Relaxed surfaces of Th3Ni2B2C3 (I4/mmm)

Miller indices refer to the conventional cell with roughly a = 3.8 Å, c = 20.7 Å. A slab's termination, or an adsorbate's site, needn't be the most stable one. Unless it was free, the lattice is the bulk crystal's, which may come from another functional.

A (001) slab (2 B, 3 C, 2 Ni and 3 Th atoms), relaxed in RPBE with the first 6 atoms held:
10
Lattice="3.7942 0 0 0 3.7942 0 0 0 23.299" pbc="T T F"
C 0 0 6.52
Th 1.897 1.897 6.79
B 0 0 8.06
Ni 1.897 0 9.121
Ni 0 1.897 9.121
B 1.897 1.897 10.142
Th 0 0 11.505
C 1.897 1.897 11.7
C 0 0 14.009
Th 1.897 1.897 14.141

A (001) slab (2 B, 3 C, 2 Ni and 3 Th atoms), relaxed in RPBE with the first 5 atoms held:
10
Lattice="3.7942 0 0 0 3.7942 0 0 0 23.299" pbc="T T F"
Th 1.897 1.897 6.649
C 0 0 6.772
C 1.897 1.897 9.116
Th 0 0 9.257
B 1.897 1.897 10.657
Ni 1.897 0 11.692
Ni 0 1.897 11.692
B 0 0 12.755
Th 1.897 1.897 14.024
C 0 0 14.295

A (001) slab with C added as an adsorbate (4 B, 7 C, 4 Ni and 6 Th atoms), relaxed in RPBE with the first 12 atoms held:
21
Lattice="3.7942 3.7942 0 -3.7942 3.7942 0 0 0 23.299" pbc="T T F"
C 0 0 6.52
C 0 3.794 6.52
Th -1.897 1.897 6.79
Th 1.897 1.897 6.79
B 0 0 8.06
B 0 3.794 8.06
Ni 0 1.897 9.121
Ni -1.897 3.794 9.121
Ni 1.897 3.794 9.121
Ni 0 5.691 9.121
B -1.897 1.897 10.142
B 1.897 1.897 10.142
Th 0 0.003 11.416
Th 0 3.797 11.537
C -1.897 1.899 11.69
C 1.897 1.899 11.69
C 0 0.003 13.853
C 0 3.795 14.026
Th -1.896 1.902 14.177
Th 1.896 1.902 14.177
C 0 0.014 15.182

A (001) slab with O added as an adsorbate (4 B, 6 C, 4 Ni, 1 O and 6 Th atoms), relaxed in RPBE with the first 12 atoms held:
21
Lattice="3.7942 3.7942 0 -3.7942 3.7942 0 0 0 23.299" pbc="T T F"
C 0 0 6.52
C 0 3.794 6.52
Th -1.897 1.897 6.79
Th 1.897 1.897 6.79
B 0 0 8.06
B 0 3.794 8.06
Ni 0 1.897 9.121
Ni -1.897 3.794 9.121
Ni 1.897 3.794 9.121
Ni 0 5.691 9.121
B -1.897 1.897 10.142
B 1.897 1.897 10.142
Th 0 0.014 11.519
Th 0 3.798 11.503
C -1.893 5.694 11.694
C 1.893 5.694 11.694
C 0 0.009 13.946
C 0 3.885 13.996
Th -1.935 5.65 14.148
Th 1.935 5.65 14.148
O 0 0.622 15.253

A (001) slab with O added as an adsorbate (4 B, 6 C, 4 Ni, 1 O and 6 Th atoms), relaxed in RPBE with the first 12 atoms held:
21
Lattice="3.7942 3.7942 0 -3.7942 3.7942 0 0 0 23.299" pbc="T T F"
C 0 0 6.52
C 0 3.794 6.52
Th -1.897 1.897 6.79
Th 1.897 1.897 6.79
B 0 0 8.06
B 0 3.794 8.06
Ni 0 1.897 9.121
Ni -1.897 3.794 9.121
Ni 1.897 3.794 9.121
Ni 0 5.691 9.121
B -1.897 1.897 10.142
B 1.897 1.897 10.142
Th -0.009 0.009 11.517
Th -0.003 3.797 11.504
C -1.901 1.901 11.692
C 1.897 1.897 11.698
C -3.793 3.793 13.903
C -0.074 3.868 14.007
Th -1.859 1.859 14.147
Th -1.889 5.683 14.144
O -0.293 0.293 15.258
